BaCa3Mg4Sb4H4 (I4mm)

This crystal was derived from BaMgAsH (P4/nmm; itself a constructed crystal) by replacing As by P, then replacing 75% of the Ba by Ca in an ordered pattern, then replacing P by Sb.

The geometry is from r2SCAN (VASP, 520 eV cutoff) under symmetry constraints. Single-point runs followed with the hybrid HSE06 (VASP). Values from PBEsol (VASP) follow a separate relaxation.

Computing times, on virtual CPUs of a shared AMD EPYC server
Method | k-points | One run
r2SCAN (VASP) | 4×4×4 | 4.7 min on 2 CPUs
PBEsol (VASP) | 4×4×4 | 4.3 min on 1 CPU
mBJ (VASP) | 4×4×4 | 41 min on 1 CPU
HSE06 (VASP) | 2×2×2 | 4.4 min on 4 CPUs
One run is the wall time to compute the 16-atom cell from scratch, at fixed geometry with those k-points, plus any analysis of its bands, orbitals and charges, which differs between methods.

Spin-orbit coupling is left out of the properties listed below, though the crystal holds Sb.

The crystal is tetragonal (I4mm). Its primitive cell in fractional coordinates:
a, b, c = 6.309, 6.309, 10.03 Å; α, β, γ = 108.33°, 108.33°, 90°
H 0.261 0.2301 0.4912
H 0.7301 0.761 0.4912
H 0.261 0.761 0.4912
H 0.7301 0.2301 0.4912
Mg 0.002 0.0024 0.0045
Mg 0.5024 0.502 0.0045
Mg 0.002 0.502 0.0045
Mg 0.5024 0.0024 0.0045
Sb 0.1529 0.1529 0.8058
Sb 0.6529 0.6529 0.8058
Sb 0.3505 0.8505 0.201
Sb 0.8533 0.3533 0.2066
Ca 0.9407 0.9407 0.3815
Ca 0.4407 0.4407 0.3815
Ca 0.5529 0.0529 0.6058
Ba 0.0647 0.5647 0.6294

Ba has 4 H at 2.67 Å.

At 0 K, PBEsol finds no imaginary vibration at the zone centre.

Property | r2SCAN | HSE06 | PBEsol
Band gap (eV) | 0.72 | 0.83 | 0.12
Formation energy (eV/atom) | −0.773 | n/a | −0.670
Volume per atom (Å³) | 22.35 | n/a | 21.41
Bulk modulus (GPa) | 39 | n/a | 40
Harmonic-mean electron mass (m_e) | 0.352 | n/a | n/a
Harmonic-mean hole mass (m_e) | 0.49 | n/a | n/a

In r2SCAN the gap is direct; the valence edge is mainly Sb p.